Relaxed structures: I-4 InPS4(100) on Pn-3m SiC2N4(111)

3 cells of InPS4(100) on 2 of SiC2N4(111), with [001] along [10-1]; the film is strained by +3.7% and −3.8% in the plane and −0.5% along its normal. The learned potential PET-MAD placed the film on the substrate, for up to three pairs of terminations. DFT then relaxed up to 6 Å on each side of the interface, with the rest of the substrate held and the rest of the film rigid, and the same atoms of each slab alone.

The interface (40 C, 21 In, 80 N, 21 P, 84 S and 20 Si atoms), relaxed in r2SCAN+rVV10:
266
Lattice="9.3895 0 0 0 16.2631 0 0 0 51.2" pbc="T T F"
N 8.793 0.703 6.863
N 4.098 8.834 6.863
C 9.077 0.356 7.958
C 4.383 8.488 7.958
N 8.239 3.871 8.099
N 3.544 12.003 8.099
N 6.001 3.001 8.18
C 7.084 3.463 8.162
N 1.306 11.133 8.18
C 2.39 11.594 8.162
N 1.425 5.08 8.314
Si 9.178 5.194 8.335
N 8.463 6.671 8.336
N 6.119 13.211 8.314
Si 4.483 13.326 8.335
N 3.768 14.803 8.336
N 3.278 3.529 8.381
C 2.34 4.25 8.36
C 8.73 7.87 8.436
N 7.972 11.661 8.381
C 7.035 12.382 8.36
C 4.036 16.002 8.436
N 4.189 0.91 8.492
N 8.883 9.041 8.492
Si 4.546 2.525 8.931
Si 9.241 10.656 8.931
N 4.8 8.114 9.097
N 0.105 16.245 9.097
N 4.724 2.707 10.548
N 0.029 10.838 10.548
Si 0.005 -0.001 10.731
Si 4.7 8.131 10.731
N 9.386 1.574 11.368
N 3.327 7.348 11.363
N 6.063 7.349 11.373
N 4.691 9.706 11.368
N 1.368 15.481 11.373
N 8.022 15.479 11.363
C 0 2.711 11.745
C 4.695 2.711 11.745
C 2.347 6.776 11.745
C 7.042 6.776 11.745
C 0 10.842 11.745
C 4.695 10.842 11.745
C 2.347 14.908 11.745
C 7.042 14.908 11.745
N 0 3.844 12.146
N 1.366 6.21 12.146
N 8.024 6.21 12.146
N 4.695 11.975 12.146
N 3.329 14.341 12.146
N 6.061 14.341 12.146
Si 0 5.421 12.704
Si 4.695 13.553 12.704
N 4.695 2.711 12.947
N 0 10.842 12.947
N 0 5.421 14.377
N 4.695 13.553 14.377
Si 4.695 2.711 14.62
Si 0 10.842 14.62
N 3.329 1.922 15.178
N 6.061 1.922 15.178
N 4.695 4.288 15.178
N 1.366 10.053 15.178
N 8.024 10.053 15.178
N 0 12.419 15.178
C 2.347 1.355 15.579
C 7.042 1.355 15.579
C 0 5.421 15.579
C 4.695 5.421 15.579
C 2.347 9.487 15.579
C 7.042 9.487 15.579
C 0 13.553 15.579
C 4.695 13.553 15.579
N 1.366 0.789 15.979
N 8.024 0.789 15.979
N 4.695 6.554 15.979
N 3.329 8.92 15.979
N 6.061 8.92 15.979
N 0 14.686 15.979
Si 0 0 16.537
Si 4.695 8.132 16.537
N 0 5.421 16.781
N 4.695 13.553 16.781
N 0 0 18.21
N 4.695 8.132 18.21
Si 0 5.421 18.453
Si 4.695 13.553 18.453
N 1.366 4.632 19.011
N 8.024 4.632 19.011
N 0 6.998 19.011
N 3.329 12.764 19.011
N 6.061 12.764 19.011
N 4.695 15.13 19.011
C 0 0 19.412
C 4.695 0 19.412
C 2.347 4.066 19.412
C 7.042 4.066 19.412
C 0 8.132 19.412
C 4.695 8.132 19.412
C 2.347 12.197 19.412
C 7.042 12.197 19.412
N 4.684 1.127 19.827
N 3.324 3.5 19.824
N 6.068 3.5 19.833
N 9.386 9.265 19.807
N 1.362 11.637 19.812
N 8.015 11.635 19.838
Si 4.694 2.708 20.341
Si 0 10.839 20.424
N 9.355 0.071 20.614
N 4.621 8.118 20.614
N 6.955 7.213 21.764
Si 5.524 8.076 22.044
N 4.703 2.667 22.051
C 8.006 6.75 22.138
N 0.004 10.844 22.09
N 4.027 14.308 22.126
Si 0.512 0.059 22.202
N 6.765 14.346 22.346
C 2.942 14.827 22.252
N 1.854 15.32 22.335
N 9.082 6.265 22.407
N 5.891 9.683 22.444
C 5.601 10.836 22.623
C 7.693 15.004 22.742
N 0.906 1.582 22.778
N 5.318 11.999 22.797
C 0.966 2.785 22.871
N 1.09 3.976 22.966
Si 5.339 13.655 22.958
C 4.534 3.151 23.127
N 8.63 15.672 23.142
C 3.388 6.855 23.24
N 4.521 7.279 23.162
C 0.233 10.592 23.263
N 2.276 6.412 23.374
Si 0.816 5.573 23.489
N 4.27 3.545 24.272
N 0.498 10.348 24.416
S 7.485 2.05 24.707
S 5.017 14.568 24.924
S 7.466 7.562 24.954
S 7.663 12.677 24.995
S 5.34 4.61 25.072
S 5.026 9.675 25.539
In 9.124 5.909 25.838
P 6.533 3.254 26.096
In 8.93 10.823 26.192
P 6.333 13.562 26.2
P 6.326 8.505 26.382
In 8.095 0.584 26.599
S 5.451 1.844 27.159
S 7.731 4.292 27.316
S 5.309 12.31 27.423
S 5.47 7.012 27.543
S 2.795 15.465 27.534
S 2.768 4.623 27.573
S 2.799 10.101 27.648
S 7.209 14.834 27.584
S 0.623 1.656 27.716
S 7.655 9.433 27.706
S 0.596 12.417 27.835
S 0.613 7.071 27.893
P 1.676 0.282 28.865
In 4.098 3.051 28.95
P 1.697 5.72 28.959
In 4.069 8.416 28.965
P 1.684 11.149 29.005
In 4.069 13.836 28.971
S 0.511 15.257 29.94
S 0.591 4.371 30.047
S 0.637 9.794 30.129
S 2.798 1.339 30.215
S 2.811 6.738 30.332
S 7.503 1.95 30.4
S 7.505 7.359 30.42
S 2.762 12.257 30.358
S 7.506 12.797 30.408
S 5.302 4.363 30.667
S 5.302 9.784 30.667
S 5.302 15.205 30.667
In 8.782 0.311 31.768
P 6.397 3.021 31.753
In 8.782 5.732 31.768
P 6.397 8.442 31.753
In 8.782 11.153 31.768
P 6.397 13.863 31.753
S 5.271 1.698 32.831
S 5.271 7.119 32.831
S 5.271 12.54 32.831
S 7.504 4.072 33.111
S 7.504 9.493 33.111
S 7.504 14.914 33.111
S 2.808 4.66 33.213
S 2.808 10.081 33.213
S 2.808 15.502 33.213
S 0.608 1.652 33.471
S 0.608 7.073 33.471
S 0.608 12.495 33.471
P 1.702 0.311 34.557
In 4.087 3.021 34.571
P 1.702 5.732 34.557
In 4.087 8.442 34.571
P 1.702 11.153 34.557
In 4.087 13.863 34.571
S 0.576 4.409 35.635
S 0.576 9.83 35.635
S 0.576 15.251 35.635
S 2.809 1.362 35.914
S 2.809 6.783 35.914
S 2.809 12.204 35.914
S 7.502 1.95 36.016
S 7.502 7.371 36.016
S 7.502 12.792 36.016
S 5.302 4.363 36.274
S 5.302 9.784 36.274
S 5.302 15.205 36.274
In 8.782 0.311 37.375
P 6.397 3.021 37.361
In 8.782 5.732 37.375
P 6.397 8.442 37.361
In 8.782 11.153 37.375
P 6.397 13.863 37.361
S 5.271 1.698 38.438
S 5.271 7.119 38.438
S 5.271 12.54 38.438
S 7.504 4.072 38.718
S 7.504 9.493 38.718
S 7.504 14.914 38.718
S 2.808 4.66 38.82
S 2.808 10.081 38.82
S 2.808 15.502 38.82
S 0.547 1.618 39.131
S 0.547 7.039 39.131
S 0.547 12.46 39.131
P 1.7 0.296 40.178
In 4.113 3.03 40.191
P 1.7 5.717 40.178
In 4.113 8.451 40.191
P 1.7 11.138 40.178
In 4.113 13.872 40.191
S 0.667 4.328 41.281
S 0.667 9.749 41.281
S 0.667 15.17 41.281
S 2.823 1.35 41.522
S 2.823 6.771 41.522
S 2.823 12.192 41.522
S 7.426 2.052 41.574
S 7.426 7.473 41.574
S 7.426 12.894 41.574
S 5.315 4.315 41.975
S 5.315 9.736 41.975
S 5.315 15.157 41.975
In 7.975 5.247 42.27
In 7.975 10.668 42.27
In 7.975 16.089 42.27
P 6.253 2.819 43.153
P 6.253 8.24 43.153
P 6.253 13.661 43.153
S 5.15 1.633 44.169
S 5.15 7.054 44.169
S 5.15 12.475 44.169
S 7.537 3.966 44.306
S 7.537 9.387 44.306
S 7.537 14.808 44.306

The slab of Pn-3m SiC2N4(111) alone (40 C, 80 N and 20 Si atoms), relaxed in r2SCAN+rVV10:
140
Lattice="9.3895 0 0 0 16.2631 0 0 0 30.24" pbc="T T F"
N 8.793 0.703 6.746
N 4.098 8.834 6.746
C 9.077 0.356 7.841
C 4.383 8.488 7.841
C 7.084 3.463 8.045
N 8.239 3.871 7.982
C 2.39 11.594 8.045
N 3.544 12.003 7.982
N 6.001 3.001 8.063
N 1.306 11.133 8.063
C 2.34 4.25 8.243
N 1.425 5.08 8.197
Si 9.178 5.194 8.217
N 8.463 6.671 8.219
C 7.035 12.382 8.243
N 6.119 13.211 8.197
Si 4.483 13.326 8.217
N 3.768 14.803 8.219
N 3.278 3.529 8.264
C 8.73 7.87 8.319
N 7.972 11.661 8.264
C 4.036 16.002 8.319
N 4.189 0.91 8.375
N 8.883 9.041 8.375
Si 4.546 2.525 8.814
Si 9.241 10.656 8.814
N 4.8 8.114 8.98
N 0.105 16.245 8.98
N 4.724 2.707 10.431
N 0.029 10.838 10.431
Si 0.005 -0.001 10.614
Si 4.7 8.131 10.614
N 3.327 7.348 11.246
N 8.022 15.479 11.246
N 9.386 1.574 11.251
N 6.063 7.349 11.256
N 4.691 9.706 11.251
N 1.368 15.481 11.256
C 0 2.711 11.628
C 4.695 2.711 11.628
C 2.347 6.776 11.628
C 7.042 6.776 11.628
C 0 10.842 11.628
C 4.695 10.842 11.628
C 2.347 14.908 11.628
C 7.042 14.908 11.628
N 0 3.844 12.029
N 1.366 6.21 12.029
N 8.024 6.21 12.029
N 4.695 11.975 12.029
N 3.329 14.341 12.029
N 6.061 14.341 12.029
Si 0 5.421 12.587
Si 4.695 13.553 12.587
N 4.695 2.711 12.83
N 0 10.842 12.83
N 0 5.421 14.26
N 4.695 13.553 14.26
Si 4.695 2.711 14.503
Si 0 10.842 14.503
N 3.329 1.922 15.061
N 6.061 1.922 15.061
N 4.695 4.288 15.061
N 1.366 10.053 15.061
N 8.024 10.053 15.061
N 0 12.419 15.061
C 2.347 1.355 15.462
C 7.042 1.355 15.462
C 0 5.421 15.462
C 4.695 5.421 15.462
C 2.347 9.487 15.462
C 7.042 9.487 15.462
C 0 13.553 15.462
C 4.695 13.553 15.462
N 1.366 0.789 15.862
N 8.024 0.789 15.862
N 4.695 6.554 15.862
N 3.329 8.92 15.862
N 6.061 8.92 15.862
N 0 14.686 15.862
Si 0 0 16.42
Si 4.695 8.132 16.42
N 0 5.421 16.664
N 4.695 13.553 16.664
N 0 0 18.093
N 4.695 8.132 18.093
Si 0 5.421 18.337
Si 4.695 13.553 18.337
N 1.366 4.632 18.894
N 8.024 4.632 18.894
N 0 6.998 18.894
N 3.329 12.764 18.894
N 6.061 12.764 18.894
N 4.695 15.13 18.894
C 0 0 19.295
C 4.695 0 19.295
C 2.347 4.066 19.295
C 7.042 4.066 19.295
C 0 8.132 19.295
C 4.695 8.132 19.295
C 2.347 12.197 19.295
C 7.042 12.197 19.295
N 3.351 3.488 19.602
N 0.005 9.299 19.567
N 4.713 1.13 19.689
N 6.082 3.475 19.704
N 1.353 11.674 19.711
N 8.039 11.669 19.694
Si 4.685 2.721 20.331
Si 0.004 10.818 20.326
N 9.367 0.037 20.503
N 4.729 8.129 20.498
N 4.613 2.734 21.979
N 9.37 10.729 21.974
N 2.191 15.548 22.025
Si 0.574 16.07 22.034
Si 4.59 8.054 22.146
C 3.307 15.161 22.085
N 1.198 5.945 22.23
Si 5.385 13.461 22.246
N 4.486 14.819 22.154
C 2.203 6.593 22.428
N 4.634 12.034 22.391
C 4.601 10.82 22.545
N 6.991 13.582 22.459
Si 9.258 5.128 22.636
N 3.199 7.225 22.598
C 9.275 9.599 22.59
C 8.009 14.242 22.587
C 3.597 3.128 22.659
N 4.487 9.656 22.736
C 0.208 2.385 22.839
N 9.147 3.509 22.76
N 7.794 5.809 22.765
C 6.905 6.632 22.783
N 5.958 7.355 22.834
N 9.034 14.828 22.76
N 0.464 1.216 22.938
N 9.188 8.575 23.173
N 2.681 3.484 23.315

The strained slab of I-4 InPS4(100) alone (21 In, 21 P and 84 S atoms), relaxed in r2SCAN+rVV10:
126
Lattice="9.3895 0 0 0 16.2631 0 0 0 33.6" pbc="T T F"
S 7.55 2.068 7.045
S 7.551 7.489 7.044
S 7.55 12.91 7.045
S 5.177 4.424 7.202
S 5.178 9.844 7.202
S 5.177 15.266 7.202
P 6.275 3.224 8.208
P 6.276 8.644 8.208
P 6.275 14.066 8.208
In 7.995 0.775 9.06
In 7.995 6.196 9.059
In 7.995 11.617 9.06
S 5.338 1.712 9.384
S 5.338 7.133 9.384
S 5.339 12.554 9.384
S 7.465 3.982 9.796
S 2.796 4.667 9.821
S 7.466 9.402 9.796
S 2.797 10.088 9.82
S 7.465 14.823 9.797
S 2.797 15.509 9.821
S 0.645 1.706 10.127
S 0.646 7.128 10.127
S 0.646 12.547 10.127
P 1.706 0.306 11.194
In 4.128 3.015 11.152
P 1.705 5.727 11.194
In 4.128 8.436 11.152
P 1.707 11.148 11.194
In 4.128 13.857 11.153
S 0.575 4.401 12.275
S 0.577 9.823 12.275
S 0.576 15.244 12.276
S 2.859 1.356 12.528
S 2.859 6.777 12.527
S 2.86 12.198 12.529
S 7.512 1.941 12.659
S 7.512 7.362 12.659
S 7.512 12.783 12.659
S 5.299 4.349 12.915
S 5.299 9.77 12.915
S 5.299 15.191 12.915
In 8.779 0.297 14.016
P 6.394 3.008 14.002
In 8.779 5.718 14.016
P 6.394 8.429 14.002
In 8.779 11.139 14.016
P 6.394 13.85 14.002
S 5.268 1.685 15.079
S 5.268 7.106 15.079
S 5.268 12.527 15.079
S 7.5 4.059 15.359
S 7.5 9.48 15.359
S 7.5 14.901 15.359
S 2.804 4.646 15.461
S 2.804 10.068 15.461
S 2.804 15.489 15.461
S 0.605 1.639 15.719
S 0.605 7.06 15.719
S 0.605 12.481 15.719
P 1.699 0.297 16.805
In 4.084 3.007 16.82
P 1.699 5.718 16.805
In 4.084 8.429 16.82
P 1.699 11.139 16.805
In 4.084 13.85 16.82
S 0.573 4.395 17.883
S 0.573 9.816 17.883
S 0.573 15.237 17.883
S 2.806 1.348 18.162
S 2.806 6.769 18.162
S 2.806 12.19 18.162
S 7.499 1.936 18.264
S 7.499 7.357 18.264
S 7.499 12.778 18.264
S 5.299 4.349 18.523
S 5.299 9.77 18.523
S 5.299 15.191 18.523
In 8.779 0.297 19.623
P 6.394 3.008 19.609
In 8.779 5.718 19.623
P 6.394 8.429 19.609
In 8.779 11.139 19.623
P 6.394 13.85 19.609
S 5.268 1.685 20.686
S 5.268 7.106 20.686
S 5.268 12.527 20.686
S 7.5 4.059 20.966
S 7.5 9.48 20.966
S 7.5 14.901 20.966
S 2.804 4.646 21.068
S 2.804 10.068 21.068
S 2.804 15.489 21.068
S 0.544 1.604 21.379
S 0.544 7.025 21.379
S 0.544 12.446 21.379
P 1.697 0.282 22.426
In 4.109 3.016 22.439
P 1.697 5.703 22.426
In 4.109 8.437 22.439
P 1.697 11.124 22.426
In 4.109 13.858 22.439
S 0.664 4.314 23.529
S 0.664 9.735 23.529
S 0.664 15.156 23.529
S 2.82 1.336 23.77
S 7.423 2.039 23.822
S 2.82 6.757 23.77
S 7.423 7.46 23.822
S 2.82 12.178 23.77
S 7.423 12.881 23.822
S 5.312 4.301 24.223
S 5.312 9.722 24.223
S 5.312 15.143 24.223
In 7.971 5.233 24.518
In 7.971 10.654 24.518
In 7.971 16.075 24.518
P 6.25 2.805 25.401
P 6.25 8.226 25.401
P 6.25 13.647 25.401
S 5.146 1.619 26.418
S 5.146 7.04 26.418
S 5.146 12.461 26.418
S 7.534 3.952 26.554
S 7.534 9.373 26.554
S 7.534 14.794 26.554
